Relaxed point defects in Zr7O11N2 (P1)

Each is one defect in a periodic cell, named by the atoms that it adds and removes. Nearby atoms may have rearranged, and its site needn't be the most stable one. Unless it was free, the lattice is the bulk crystal's, which may come from another functional.

One interstitial N atom (N9O44Zr28, charge +1), loosely relaxed in r2SCAN:
81
Lattice="5.6534 -1.7177 -7.5084 5.6559 -7.7041 0.0214 -10.5046 -7.7316 -0.0682" pbc="T T T"
Zr 11.292 -9.409 -7.479
Zr 0.643 -11.767 -7.248
O -0.606 -8.089 -7.238
Zr 2.98 -3.952 -7.195
O 7.609 -8.182 -6.98
O 6.886 -5.665 -6.999
O 4.443 -13.202 -6.872
O -3.407 -10.814 -6.712
O 4.731 -10.639 -6.694
O -3.276 -8.217 -6.687
O 4.865 -8.072 -6.664
O 1.78 -13.414 -6.503
Zr 0.553 -6.719 -6.257
O 4.38 -5.494 -6.348
Zr -1.821 -14.347 -6.175
O 2.168 -8.208 -6.203
O -0.238 -15.839 -6.145
O 2.321 -10.891 -6.103
O 4.645 -2.973 -6.09
Zr 6.386 -9.478 -5.796
Zr -1.768 -9.446 -5.802
O -0.18 -10.802 -5.586
Zr 6.004 -4.479 -5.416
O 2.228 -3.152 -5.376
Zr 3.92 -11.938 -5.188
Zr 3.832 -7.103 -5.077
Zr 1.32 -14.784 -5.028
O -0.323 -13.54 -4.907
O 2.162 -5.927 -4.929
O -0.233 -8.306 -4.672
O -2.846 -13.249 -4.648
Zr 1.306 -9.753 -4.605
O -0.295 -5.699 -4.592
O 7.869 -8.266 -4.445
Zr 3.874 -1.898 -4.423
O 5.563 -10.94 -4.271
O -2.34 -10.678 -4.194
O -2.747 -8.193 -4.219
O 5.205 -8.415 -4.134
O -2.808 -5.622 -3.965
O 5.158 -5.827 -3.899
O -5 -10.996 -3.804
O 3.061 -10.681 -3.628
Zr -1.162 -12.316 -3.478
N -5.31 -8.377 -3.476
N 2.582 -7.996 -3.474
Zr 1.319 -4.713 -3.509
Zr -1.266 -6.992 -3.166
Zr 6.823 -6.976 -3.117
O 0.524 -10.888 -2.947
N 1.612 -8.507 -2.906
Zr -3.615 -9.573 -2.821
O 3.109 -2.902 -2.747
Zr 4.859 -9.767 -2.55
O -5.081 -5.661 -2.378
O 2.901 -5.439 -2.276
N -2.069 -13.909 -2.206
Zr -5.864 -12.159 -2.225
Zr -3.513 -4.413 -2.239
N 0.39 -6.128 -2.12
O 0.636 -3.443 -1.871
O -1.493 -8.619 -1.822
O 0.897 -0.887 -1.759
O -1.713 -11.311 -1.748
Zr -5.914 -7.347 -1.655
O -4.678 -13.736 -1.387
O -4.178 -11.137 -1.436
Zr 2.23 -7.183 -1.381
O -2.237 -6.04 -1.412
O -1.793 -3.48 -1.312
N -4.157 -8.497 -1.003
N 3.924 -8.514 -1.031
Zr -0.246 -10.217 -0.822
Zr 2.266 -2.542 -0.808
Zr -2.775 -12.607 -0.562
Zr -0.406 -4.892 -0.625
O -6.834 -8.823 -0.483
N -4.252 -3.743 -0.262
N -6.628 -11.503 -0.236
O 1.286 -8.764 -0.24
Zr -2.477 -7.732 -0.081

One interstitial N atom (N9O44Zr28, charge +3), loosely relaxed in r2SCAN:
81
Lattice="5.6534 -1.7177 -7.5084 5.6559 -7.7041 0.0214 -10.5046 -7.7316 -0.0682" pbc="T T T"
Zr -4.776 -9.369 -7.545
Zr 3.226 -9.421 -7.523
Zr 0.594 -11.678 -7.223
O -0.48 -8.27 -7.115
O 4.446 -13.374 -7.008
O 7.448 -8.088 -7.037
O 6.897 -5.511 -6.962
Zr 2.837 -4.366 -6.85
O -3.264 -10.671 -6.772
O 4.688 -10.767 -6.666
O -3.269 -8.091 -6.671
O 4.824 -8.12 -6.673
O 1.966 -13.21 -6.394
O 4.428 -5.609 -6.29
Zr -1.822 -14.379 -6.222
Zr 0.524 -6.767 -6.184
O 4.733 -3.025 -6.236
O -0.246 -15.869 -6.143
O 2.242 -10.723 -6.067
O 2.245 -8.165 -5.965
Zr 6.355 -9.469 -5.788
Zr -1.717 -9.431 -5.786
O 2.32 -3.006 -5.453
Zr 3.601 -12.207 -5.422
Zr -4.216 -11.997 -5.382
O -0.191 -10.769 -5.443
O 2.211 -5.674 -5.129
O -0.292 -13.527 -4.984
Zr -4.339 -7.095 -5.005
Zr 3.86 -7.107 -5
O -2.804 -13.388 -4.635
O -0.387 -5.673 -4.638
Zr 1.432 -9.652 -4.453
O -0.117 -8.257 -4.492
O 7.904 -8.282 -4.458
Zr 3.874 -1.909 -4.5
O -2.626 -10.906 -4.35
O 5.779 -10.922 -4.333
O 5.313 -8.43 -4.226
O -2.689 -8.338 -4.208
O -2.919 -5.771 -3.923
O -5.116 -10.972 -3.774
O 5.203 -5.837 -3.834
O 3.182 -10.903 -3.692
Zr -1.225 -12.408 -3.513
N -5.288 -8.336 -3.483
Zr 1.314 -4.728 -3.506
N 2.657 -8.117 -3.187
Zr -1.324 -6.99 -3.152
Zr 6.813 -7.027 -3.118
Zr 4.981 -10.002 -2.773
Zr -3.679 -9.619 -2.809
O 3.033 -2.965 -2.796
O 0.728 -10.576 -2.745
O 0.498 -13.218 -2.401
N 3.684 -8.363 -2.323
O 2.826 -5.536 -2.328
N -2.053 -13.897 -2.172
N 0.259 -6.036 -2.159
Zr 4.552 -4.484 -2.159
Zr -3.474 -4.392 -2.185
O -1.79 -11.18 -1.9
O 0.671 -3.54 -1.845
O 0.784 -0.936 -1.755
O -1.35 -8.491 -1.708
Zr -5.836 -7.307 -1.655
O -4.62 -13.7 -1.378
O -4.266 -11.124 -1.396
Zr 1.768 -7.157 -1.393
O -2.271 -5.936 -1.337
N 3.844 -7.77 -1.21
O -1.793 -3.244 -1.199
N -4.097 -8.475 -1.024
Zr -0.249 -10.239 -0.848
Zr 2.283 -2.527 -0.849
Zr -2.855 -12.542 -0.661
O -6.734 -8.864 -0.578
Zr -0.43 -4.779 -0.524
O 1.348 -8.876 -0.334
N -6.643 -11.513 -0.248
N -4.278 -3.867 -0.222

One interstitial N atom (N9O44Zr28, charge -1), loosely relaxed in r2SCAN:
81
Lattice="5.6534 -1.7177 -7.5084 5.6559 -7.7041 0.0214 -10.5046 -7.7316 -0.0682" pbc="T T T"
Zr 0.558 -11.64 -7.23
Zr 2.996 -3.966 -7.213
O 7.613 -8.252 -7.067
O -0.466 -8.189 -7.089
O 6.883 -5.692 -6.972
O 4.433 -13.371 -6.947
O -3.443 -10.835 -6.701
O -3.244 -8.176 -6.708
O 4.721 -10.78 -6.643
O 4.827 -8.124 -6.643
O 1.933 -13.245 -6.36
O 4.348 -5.534 -6.361
O -0.23 -15.841 -6.239
Zr -1.855 -14.416 -6.235
O 2.271 -10.726 -6.078
O 2.201 -8.147 -6.105
Zr 0.576 -6.678 -6.149
O 4.645 -3.02 -6.075
Zr -1.725 -9.508 -5.756
Zr 6.313 -9.462 -5.758
O 2.211 -3.087 -5.5
Zr 3.57 -12.234 -5.388
O -0.151 -10.867 -5.402
Zr 5.96 -4.524 -5.407
Zr -4.33 -7.141 -5.073
O -0.333 -13.596 -4.952
Zr 3.733 -7.139 -4.952
O 2.12 -5.852 -4.858
O -2.836 -13.277 -4.648
O -0.422 -5.591 -4.593
O -0.133 -8.28 -4.493
O 7.931 -8.219 -4.493
Zr 1.469 -9.629 -4.445
Zr 3.768 -1.945 -4.441
O -2.389 -10.717 -4.191
O 5.694 -10.749 -4.169
O -2.7 -8.26 -4.239
O 5.362 -8.297 -4.186
O -2.933 -5.788 -3.907
O 5.146 -5.807 -3.882
O -4.979 -11.039 -3.819
O 3.079 -10.975 -3.703
Zr -1.188 -12.323 -3.551
N -5.226 -8.301 -3.56
Zr 1.266 -4.602 -3.451
N 2.798 -8.359 -3.418
Zr -1.275 -7.014 -3.145
Zr 6.813 -6.973 -3.107
O 2.879 -3.214 -2.913
O 0.661 -10.645 -2.772
Zr -3.7 -9.594 -2.784
Zr 4.499 -9.63 -2.747
N -5.991 -9.062 -2.655
O 0.466 -13.236 -2.351
N -2.066 -13.881 -2.173
Zr -5.919 -12.12 -2.223
O 2.986 -5.62 -2.227
Zr -3.522 -4.453 -2.187
N 0.38 -6.163 -2.127
O -1.747 -11.275 -1.814
O -1.486 -8.587 -1.753
O 0.58 -3.47 -1.763
O 0.969 -0.851 -1.757
Zr 2.203 -7.331 -1.57
Zr -5.942 -7.28 -1.517
O -4.664 -13.718 -1.411
O -2.243 -6.013 -1.368
O -4.207 -11.147 -1.341
O -1.845 -3.431 -1.341
N 3.95 -8.496 -0.97
N -4.13 -8.414 -0.954
Zr -0.234 -10.274 -0.824
Zr 2.179 -2.515 -0.797
Zr -2.835 -12.607 -0.647
Zr -0.436 -4.888 -0.631
O 1.271 -8.851 -0.474
N -6.671 -11.438 -0.274
O -6.871 -8.766 -0.227
N -4.244 -3.796 -0.186
Zr -2.421 -7.729 -0.024
Zr 5.633 -7.72 0.015

One interstitial N atom (N9O44Zr28, charge -3), loosely relaxed in r2SCAN:
81
Lattice="5.6534 -1.7177 -7.5084 5.6559 -7.7041 0.0214 -10.5046 -7.7316 -0.0682" pbc="T T T"
Zr 3.16 -9.42 -7.527
Zr 11.179 -9.456 -7.449
O 7.428 -8.027 -7.277
Zr 0.55 -11.741 -7.153
O -0.491 -8.197 -7.106
Zr 3.019 -4.015 -7.143
O 4.438 -13.369 -7.036
O -3.343 -10.676 -6.842
O -3.304 -8.093 -6.706
O 6.71 -5.627 -6.669
O 4.623 -10.796 -6.64
O 4.794 -8.188 -6.623
O 4.093 -5.706 -6.539
O 1.989 -13.188 -6.35
Zr -1.948 -14.351 -6.295
O -0.295 -15.873 -6.163
Zr 0.57 -6.679 -6.183
O 2.199 -10.683 -6.068
O 2.171 -8.124 -6.133
O 4.745 -3.116 -6.007
Zr -1.687 -9.465 -5.891
Zr 6.324 -9.439 -5.769
O 2.263 -2.993 -5.549
Zr 3.555 -12.192 -5.406
Zr -4.206 -11.981 -5.252
O -0.208 -10.825 -5.304
O -0.284 -13.516 -5.064
Zr -4.324 -7.146 -5.054
Zr 3.801 -7.013 -4.963
O 2.075 -5.835 -4.886
O 7.831 -8.218 -4.804
O -0.437 -5.528 -4.658
O -2.727 -13.4 -4.514
O -0.096 -8.197 -4.51
O -2.608 -10.904 -4.38
Zr 1.459 -9.591 -4.448
O -2.627 -8.365 -4.267
Zr 3.799 -1.811 -4.27
O 5.742 -10.662 -4.098
O 5.374 -8.167 -4.142
O 5.068 -5.553 -4.047
O -2.92 -5.822 -3.921
O 3.051 -10.979 -3.737
O -5.04 -10.82 -3.59
Zr -1.153 -12.361 -3.54
N -5.113 -8.263 -3.534
N 2.777 -8.342 -3.429
Zr 1.26 -4.619 -3.447
Zr -1.284 -6.978 -3.163
Zr -3.372 -15.011 -3.088
O 2.986 -3.337 -3.035
O 0.682 -10.584 -2.733
Zr -3.553 -9.565 -2.738
Zr 4.426 -9.498 -2.723
N -7.49 -8.622 -2.551
O 0.493 -13.256 -2.411
O 2.988 -5.714 -2.292
N 0.324 -6.172 -2.193
Zr 4.606 -4.531 -2.187
Zr -3.481 -4.439 -2.167
N -2.006 -13.735 -2.102
O -1.825 -11.111 -1.934
O -1.539 -8.541 -1.77
Zr -5.975 -7.416 -1.699
O 0.578 -1.021 -1.731
Zr 2.094 -7.342 -1.595
O 0.872 -3.661 -1.64
O -4.65 -13.816 -1.459
O -2.305 -6.022 -1.356
O -1.71 -3.413 -1.43
O -4.247 -11.189 -1.303
Zr 2.313 -2.285 -1.088
N -4.183 -8.553 -0.983
N 3.788 -8.47 -0.872
Zr -0.251 -10.242 -0.841
Zr -2.846 -12.568 -0.655
Zr -0.303 -4.871 -0.499
O 1.14 -8.772 -0.378
N -6.728 -11.44 -0.329
O -6.699 -8.793 -0.173
N -4.248 -3.768 -0.233

One interstitial N atom (N9O44Zr28, charge +2, atomic moments summing to 0.7 μB), loosely relaxed in r2SCAN:
81
Lattice="5.6534 -1.7177 -7.5084 5.6559 -7.7041 0.0214 -10.5046 -7.7316 -0.0682" pbc="T T T"
Zr 11.289 -9.402 -7.484
Zr 0.633 -11.783 -7.277
O -0.571 -8.124 -7.217
Zr 2.966 -3.946 -7.209
O 6.894 -5.653 -7.004
O 4.445 -13.223 -6.858
O 7.594 -8.167 -6.918
O -3.395 -10.801 -6.726
O 4.722 -10.642 -6.673
O -3.278 -8.215 -6.687
O 4.875 -8.063 -6.68
O 1.768 -13.422 -6.509
O 4.402 -5.47 -6.371
Zr -1.802 -14.322 -6.156
Zr 0.556 -6.729 -6.237
O -0.244 -15.832 -6.145
O 2.292 -10.92 -6.116
O 2.206 -8.247 -6.094
O 4.642 -2.968 -6.103
Zr 6.345 -9.483 -5.758
Zr -1.781 -9.436 -5.794
O -0.223 -10.848 -5.596
Zr 6.033 -4.444 -5.418
O 2.209 -3.135 -5.406
Zr 3.915 -11.961 -5.179
Zr 3.885 -7.052 -5.124
Zr 1.317 -14.785 -5.023
O 2.186 -5.914 -4.951
O -0.316 -13.535 -4.9
O -0.221 -8.341 -4.652
O -2.834 -13.239 -4.642
Zr 1.261 -9.852 -4.648
O -0.284 -5.71 -4.575
O 7.873 -8.277 -4.406
Zr 3.866 -1.903 -4.428
O 5.556 -10.953 -4.262
O -2.365 -10.678 -4.196
O 5.199 -8.419 -4.154
O -2.741 -8.188 -4.215
O 5.184 -5.823 -3.917
O -2.805 -5.618 -3.948
O -5.012 -10.992 -3.806
O 3.042 -10.66 -3.651
Zr -1.175 -12.317 -3.47
N -5.318 -8.381 -3.477
N 2.627 -7.954 -3.486
Zr 1.347 -4.73 -3.516
Zr -1.265 -6.998 -3.154
Zr 6.84 -6.977 -3.114
N 1.669 -8.417 -2.977
O 0.522 -10.845 -2.931
Zr -3.622 -9.568 -2.821
O 3.069 -2.979 -2.78
Zr 4.859 -9.753 -2.546
O -5.091 -5.635 -2.379
O 2.937 -5.538 -2.318
N -2.066 -13.905 -2.196
Zr -5.863 -12.17 -2.24
Zr -3.514 -4.408 -2.234
N 0.413 -6.132 -2.099
O 0.627 -3.449 -1.882
O -1.483 -8.609 -1.806
O 0.883 -0.899 -1.761
O -1.725 -11.3 -1.746
Zr -5.905 -7.34 -1.657
O -4.674 -13.738 -1.389
O -4.191 -11.142 -1.446
O -2.236 -6.034 -1.4
O -1.794 -3.458 -1.327
Zr 2.208 -7.122 -1.249
N -4.15 -8.487 -1.003
N 3.893 -8.474 -1.042
Zr -0.261 -10.228 -0.803
Zr 2.271 -2.542 -0.819
Zr -2.788 -12.602 -0.566
Zr -0.415 -4.876 -0.628
O -6.82 -8.846 -0.528
N -6.638 -11.53 -0.261
O 1.264 -8.756 -0.283
N -4.25 -3.751 -0.25
Zr -2.479 -7.734 -0.066

One interstitial N atom (N9O44Zr28, charge +4, atomic moments summing to 0.7 μB), loosely relaxed in r2SCAN:
81
Lattice="5.6534 -1.7177 -7.5084 5.6559 -7.7041 0.0214 -10.5046 -7.7316 -0.0682" pbc="T T T"
Zr -4.732 -9.36 -7.522
Zr 3.229 -9.42 -7.525
Zr 0.599 -11.69 -7.248
O -0.479 -8.278 -7.11
O 4.454 -13.37 -7.002
O 7.464 -8.089 -7.001
O 6.9 -5.509 -6.961
Zr 2.824 -4.348 -6.864
O -3.241 -10.668 -6.771
O -3.266 -8.096 -6.657
O 4.842 -8.097 -6.664
O 4.706 -10.753 -6.649
O 1.967 -13.22 -6.398
O 4.429 -5.586 -6.304
Zr -1.801 -14.358 -6.214
Zr 0.528 -6.768 -6.184
O 4.744 -3.012 -6.238
O -0.246 -15.866 -6.145
O 2.242 -10.745 -6.095
O 2.257 -8.178 -5.945
Zr 6.338 -9.462 -5.752
Zr -1.724 -9.412 -5.765
O -0.195 -10.773 -5.464
O 2.307 -2.997 -5.467
Zr 3.607 -12.212 -5.424
Zr -4.205 -11.994 -5.375
O 2.224 -5.673 -5.129
O -0.285 -13.506 -4.989
Zr -4.344 -7.082 -4.988
Zr 3.875 -7.072 -5.035
O -2.789 -13.379 -4.627
O -0.368 -5.668 -4.627
Zr 1.382 -9.705 -4.503
O -0.121 -8.263 -4.495
Zr 3.874 -1.91 -4.508
O 7.883 -8.296 -4.433
O -2.621 -10.893 -4.343
O 5.788 -10.915 -4.298
O 5.262 -8.429 -4.189
O -2.689 -8.322 -4.194
O -2.906 -5.758 -3.923
O 5.223 -5.827 -3.853
O -5.122 -10.966 -3.775
O 3.175 -10.873 -3.706
Zr -1.215 -12.395 -3.5
N -5.299 -8.338 -3.489
Zr 1.35 -4.722 -3.497
N 2.609 -8.147 -3.188
Zr -1.318 -6.988 -3.152
Zr 6.83 -7.018 -3.109
O 0.703 -10.6 -2.768
Zr 4.979 -9.993 -2.763
Zr -3.681 -9.615 -2.812
O 2.998 -3.054 -2.824
O 0.507 -13.228 -2.413
N 3.548 -8.333 -2.331
O 2.864 -5.634 -2.341
N -2.049 -13.888 -2.162
Zr 4.563 -4.49 -2.165
Zr -3.48 -4.388 -2.195
N 0.273 -6.036 -2.144
O -1.793 -11.172 -1.889
O 0.652 -3.542 -1.845
O -1.338 -8.479 -1.699
Zr -5.832 -7.309 -1.653
O 0.777 -0.943 -1.747
O -4.626 -13.718 -1.372
O -4.268 -11.135 -1.407
Zr 1.748 -7.101 -1.329
O -2.258 -5.919 -1.334
N 3.863 -7.876 -1.221
O -1.804 -3.218 -1.211
N -4.089 -8.472 -1.032
Zr -0.248 -10.23 -0.851
Zr 2.281 -2.535 -0.856
Zr -2.847 -12.535 -0.654
O -6.725 -8.891 -0.622
Zr -0.452 -4.756 -0.53
O 1.364 -8.871 -0.366
N -6.647 -11.527 -0.267
N -4.278 -3.864 -0.226

One interstitial N atom (N9O44Zr28, charge -2, atomic moments summing to 0.8 μB), relaxed in r2SCAN:
81
Lattice="5.6534 -1.7177 -7.5084 5.6559 -7.7041 0.0214 -10.5046 -7.7316 -0.0682" pbc="T T T"
Zr 11.215 -9.451 -7.483
Zr 3.167 -9.412 -7.512
O 7.437 -8.051 -7.273
Zr 3.018 -4.032 -7.181
Zr 0.528 -11.729 -7.136
O -0.492 -8.181 -7.087
O 4.432 -13.353 -7.034
O -3.366 -10.711 -6.849
O -3.284 -8.095 -6.694
O 4.636 -10.786 -6.63
O 4.784 -8.188 -6.62
O 6.69 -5.681 -6.629
O 4.082 -5.701 -6.543
Zr -1.949 -14.362 -6.307
O 1.97 -13.195 -6.341
O -0.278 -15.878 -6.196
Zr 0.574 -6.658 -6.177
O 2.2 -10.686 -6.066
O 2.153 -8.123 -6.119
O 4.739 -3.108 -5.998
Zr -1.709 -9.467 -5.844
Zr 6.301 -9.432 -5.768
O 2.264 -2.989 -5.585
Zr 3.553 -12.194 -5.4
Zr -4.18 -11.984 -5.256
O -0.204 -10.837 -5.304
Zr 1.299 -14.827 -5.057
O -0.296 -13.519 -5.061
Zr 3.798 -7.005 -4.965
O 2.07 -5.825 -4.879
O 7.852 -8.242 -4.81
O -0.446 -5.536 -4.643
O -2.711 -13.396 -4.509
O -0.17 -8.233 -4.502
O -2.586 -10.896 -4.38
Zr 1.449 -9.589 -4.448
Zr 3.773 -1.934 -4.399
O -2.749 -8.361 -4.214
O 5.392 -8.153 -4.151
O 5.756 -10.661 -4.095
O 5.068 -5.552 -4.05
O -2.932 -5.81 -3.924
O 3.052 -10.965 -3.735
O -5.034 -10.825 -3.598
Zr -1.129 -12.332 -3.531
N -5.195 -8.257 -3.517
N 2.783 -8.341 -3.434
Zr 1.236 -4.639 -3.425
Zr -1.312 -6.987 -3.153
Zr -3.304 -14.996 -3.115
O 2.969 -3.335 -3.058
O 0.651 -10.614 -2.75
Zr -3.547 -9.616 -2.684
Zr 4.449 -9.496 -2.744
N -7.318 -8.592 -2.601
O 0.497 -13.25 -2.397
O 2.978 -5.705 -2.294
N 0.311 -6.18 -2.186
Zr 4.613 -4.545 -2.203
Zr -3.47 -4.434 -2.171
N -1.997 -13.718 -2.085
O -1.861 -11.094 -1.927
O -1.553 -8.549 -1.753
O 0.675 -0.992 -1.772
Zr -5.946 -7.341 -1.598
Zr 2.102 -7.348 -1.595
O 0.891 -3.651 -1.61
O -4.634 -13.806 -1.466
O -2.319 -6.023 -1.354
O -1.704 -3.411 -1.437
O -4.272 -11.191 -1.287
Zr -8.13 -10.007 -1.208
N -4.192 -8.553 -0.975
N 3.834 -8.476 -0.896
Zr -0.255 -10.237 -0.844
Zr -2.856 -12.563 -0.645
Zr -0.307 -4.871 -0.493
O 1.156 -8.791 -0.418
N -6.744 -11.424 -0.336
N -4.249 -3.768 -0.235
O -6.731 -8.762 -0.14

One interstitial Zr atom (N8O44Zr29, charge +4), loosely relaxed in r2SCAN:
81
Lattice="5.6534 -1.7177 -7.5084 5.6559 -7.7041 0.0214 -10.5046 -7.7316 -0.0682" pbc="T T T"
Zr 0.522 -11.71 -7.21
O 7.426 -8.015 -7.207
Zr 2.968 -6.673 -7.181
Zr 3.115 -3.732 -7.185
O -0.636 -8.268 -7.106
O 4.404 -13.401 -6.976
O 7.004 -5.449 -6.854
O -3.299 -10.648 -6.773
O 4.74 -8.219 -6.771
O 4.736 -10.868 -6.632
O -3.32 -8.074 -6.628
O 1.931 -13.226 -6.397
O 4.405 -5.612 -6.304
Zr -1.767 -14.365 -6.199
O 2.053 -8.205 -6.221
O -0.287 -15.875 -6.125
O 2.216 -10.75 -6.1
Zr 0.27 -6.765 -6.065
O 4.749 -3.006 -6.034
Zr -1.816 -9.425 -5.774
Zr 6.249 -9.414 -5.64
O -0.246 -10.716 -5.517
O 2.204 -3.029 -5.487
Zr 3.518 -12.235 -5.445
Zr -4.169 -11.971 -5.267
O 2.053 -5.885 -5.103
O -0.258 -13.453 -5.044
Zr -4.368 -7.115 -4.995
O -2.72 -13.384 -4.601
O -0.464 -5.503 -4.552
Zr 1.422 -9.61 -4.52
O 7.85 -8.273 -4.535
O -0.158 -8.182 -4.498
Zr 3.839 -1.901 -4.433
O -2.632 -10.889 -4.307
Zr 3.739 -6.783 -4.307
O -2.707 -8.316 -4.176
O 5.271 -8.202 -4.155
O 5.713 -10.652 -4.108
O -2.935 -5.793 -3.933
O 3.108 -10.919 -3.798
O 5.396 -5.638 -3.796
O -5.116 -10.873 -3.68
Zr -1.201 -12.395 -3.486
N -5.343 -8.303 -3.474
Zr 1.237 -4.545 -3.538
N 2.725 -8.38 -3.377
Zr -1.281 -6.983 -3.092
Zr 6.881 -7.016 -3.094
O 0.637 -10.653 -2.849
Zr -3.68 -9.57 -2.773
O 2.935 -3.081 -2.844
Zr 4.496 -9.634 -2.677
O 3.072 -5.747 -2.628
O 0.469 -13.256 -2.454
Zr 2.106 -12.092 -2.412
Zr -5.903 -12.124 -2.164
N 0.441 -6.19 -2.188
N -2.042 -13.899 -2.136
O -1.776 -11.227 -1.856
O 0.611 -3.607 -1.761
O 0.859 -0.927 -1.78
O -1.434 -8.588 -1.741
Zr 2.133 -7.406 -1.626
Zr -5.85 -7.31 -1.611
O -4.658 -13.726 -1.365
O -4.228 -11.14 -1.368
O -2.39 -6.047 -1.383
O -2.013 -3.373 -1.287
N -4.152 -8.512 -1.007
N 3.949 -8.359 -0.942
Zr 2.181 -2.478 -0.879
Zr -0.234 -10.299 -0.848
O -6.759 -8.918 -0.683
Zr -2.869 -12.595 -0.641
O 1.323 -8.901 -0.494
Zr 0.219 -5.114 -0.402
N -6.675 -11.538 -0.301
N -4.327 -3.956 -0.238
Zr -4.826 -15.368 -0.049
Zr -2.408 -7.917 -0.036

One interstitial Zr atom (N8O44Zr29, charge +3, atomic moments summing to 0.8 μB), relaxed in r2SCAN:
81
Lattice="5.6534 -1.7177 -7.5084 5.6559 -7.7041 0.0214 -10.5046 -7.7316 -0.0682" pbc="T T T"
Zr 0.522 -11.722 -7.212
O 7.393 -8.014 -7.199
Zr 3.125 -3.72 -7.192
O -0.664 -8.263 -7.125
Zr 2.991 -6.664 -7.123
O 4.382 -13.4 -6.969
O 7 -5.46 -6.862
O -3.292 -10.656 -6.776
O 4.721 -8.207 -6.718
O 4.741 -10.858 -6.625
O -3.324 -8.08 -6.621
O 1.921 -13.235 -6.397
O 1.992 -8.257 -6.257
O 4.431 -5.508 -6.267
Zr -1.781 -14.37 -6.2
O -0.289 -15.86 -6.132
O 2.218 -10.771 -6.09
Zr 0.291 -6.758 -6.093
O 4.758 -2.962 -6.035
Zr -1.812 -9.414 -5.761
Zr 6.245 -9.413 -5.647
O -0.256 -10.721 -5.539
O 2.212 -3.019 -5.494
Zr 3.516 -12.245 -5.426
Zr -4.19 -11.982 -5.285
O 2.045 -5.898 -5.113
O -0.263 -13.455 -5.036
Zr -4.371 -7.11 -4.993
O -2.718 -13.374 -4.606
O -0.461 -5.513 -4.552
Zr 1.421 -9.614 -4.52
O 7.862 -8.263 -4.532
O -0.174 -8.196 -4.508
Zr 3.772 -6.79 -4.361
Zr 3.841 -1.894 -4.432
O -2.634 -10.887 -4.305
O -2.716 -8.315 -4.172
O 5.718 -10.657 -4.111
O 5.295 -8.212 -4.138
O -2.942 -5.794 -3.928
O 3.11 -10.93 -3.765
O 5.416 -5.642 -3.787
O -5.117 -10.879 -3.687
Zr -1.188 -12.381 -3.484
N -5.339 -8.305 -3.472
Zr 1.241 -4.565 -3.548
N 2.726 -8.383 -3.39
Zr -1.289 -6.985 -3.085
Zr 6.888 -7.013 -3.091
O 0.609 -10.677 -2.875
Zr -3.676 -9.579 -2.772
O 2.945 -3.07 -2.847
Zr 4.491 -9.631 -2.686
O 3.063 -5.73 -2.659
O 0.475 -13.263 -2.433
Zr 2.112 -12.092 -2.344
Zr -5.907 -12.131 -2.175
N 0.437 -6.191 -2.191
N -2.037 -13.898 -2.14
O -1.777 -11.232 -1.85
O 0.632 -3.615 -1.775
O 0.872 -0.925 -1.772
O -1.447 -8.595 -1.746
Zr 2.145 -7.387 -1.644
Zr -5.848 -7.314 -1.605
O -4.655 -13.727 -1.362
O -4.228 -11.15 -1.374
O -2.38 -6.077 -1.373
O -1.966 -3.376 -1.257
N -4.155 -8.529 -1.003
N 3.954 -8.346 -0.951
Zr 2.181 -2.487 -0.881
Zr -0.218 -10.303 -0.841
O -6.755 -8.934 -0.704
Zr -2.861 -12.596 -0.639
O 1.327 -8.885 -0.517
Zr 0.167 -5.097 -0.413
N -6.676 -11.551 -0.305
N -4.337 -3.915 -0.239
Zr -4.817 -15.366 -0.051
Zr -2.416 -7.914 -0.032

O in place of one N atom (N7O45Zr28, charge +1), loosely relaxed in r2SCAN:
80
Lattice="5.6534 -1.7177 -7.5084 5.6559 -7.7041 0.0214 -10.5046 -7.7316 -0.0682" pbc="T T T"
Zr 0.557 -11.685 -7.224
Zr 2.989 -3.967 -7.223
O -0.493 -8.226 -7.118
O 7.592 -8.187 -7.082
O 4.453 -13.38 -6.916
O 6.839 -5.625 -6.947
O -3.387 -10.78 -6.722
O 4.7 -10.771 -6.669
O -3.284 -8.142 -6.69
O 4.806 -8.132 -6.667
O 1.943 -13.223 -6.37
O 4.369 -5.529 -6.362
Zr -1.863 -14.393 -6.218
O -0.239 -15.857 -6.144
O 2.261 -10.72 -6.071
O 2.187 -8.144 -6.126
Zr 0.541 -6.69 -6.14
O 4.655 -2.995 -6.061
Zr -1.779 -9.482 -5.795
Zr 6.314 -9.401 -5.791
O -0.194 -10.771 -5.514
Zr 3.581 -12.207 -5.378
Zr 5.989 -4.476 -5.362
O 2.202 -3.159 -5.413
O -0.321 -13.542 -4.954
Zr -4.347 -7.111 -5.022
Zr 3.709 -7.115 -4.996
O 2.104 -5.836 -4.928
O -2.846 -13.3 -4.635
Zr 1.434 -9.634 -4.458
O 7.913 -8.26 -4.48
O -0.139 -8.214 -4.504
O -0.377 -5.519 -4.502
Zr 3.922 -1.838 -4.442
O -2.416 -10.754 -4.218
O 5.672 -10.624 -4.187
O -2.715 -8.281 -4.236
O 5.33 -8.222 -4.219
O -2.918 -5.8 -3.92
O 5.153 -5.752 -3.87
O -5.032 -10.957 -3.739
O 3.059 -10.955 -3.69
Zr 1.436 -4.317 -3.721
Zr -1.212 -12.348 -3.512
N -5.284 -8.334 -3.463
N 2.765 -8.33 -3.421
Zr -1.288 -7.016 -3.169
Zr 6.803 -6.992 -3.118
O 0.621 -10.647 -2.798
Zr -3.597 -9.593 -2.77
Zr 4.442 -9.539 -2.762
O 3.016 -2.953 -2.843
O 0.489 -13.255 -2.357
O 2.869 -5.536 -2.349
N -2.075 -13.901 -2.168
Zr -5.93 -12.179 -2.209
Zr -3.503 -4.435 -2.172
O 0.284 -6.416 -1.957
O 0.724 -3.742 -1.863
O -1.763 -11.27 -1.791
O -1.577 -8.61 -1.796
O 0.839 -0.934 -1.784
Zr -5.891 -7.301 -1.585
Zr 2.212 -7.301 -1.581
O -4.686 -13.742 -1.397
O -4.236 -11.147 -1.363
O -2.234 -5.982 -1.381
O -1.764 -3.385 -1.335
N -4.173 -8.482 -0.98
N 3.903 -8.442 -0.951
Zr -0.228 -10.261 -0.821
Zr 2.159 -2.563 -0.832
Zr -2.844 -12.599 -0.628
O -6.84 -8.861 -0.558
Zr -0.424 -4.874 -0.607
O 1.272 -8.818 -0.424
N -6.687 -11.502 -0.259
N -4.235 -3.78 -0.212
Zr -2.451 -7.735 -0.036
Zr 5.634 -7.712 0.009
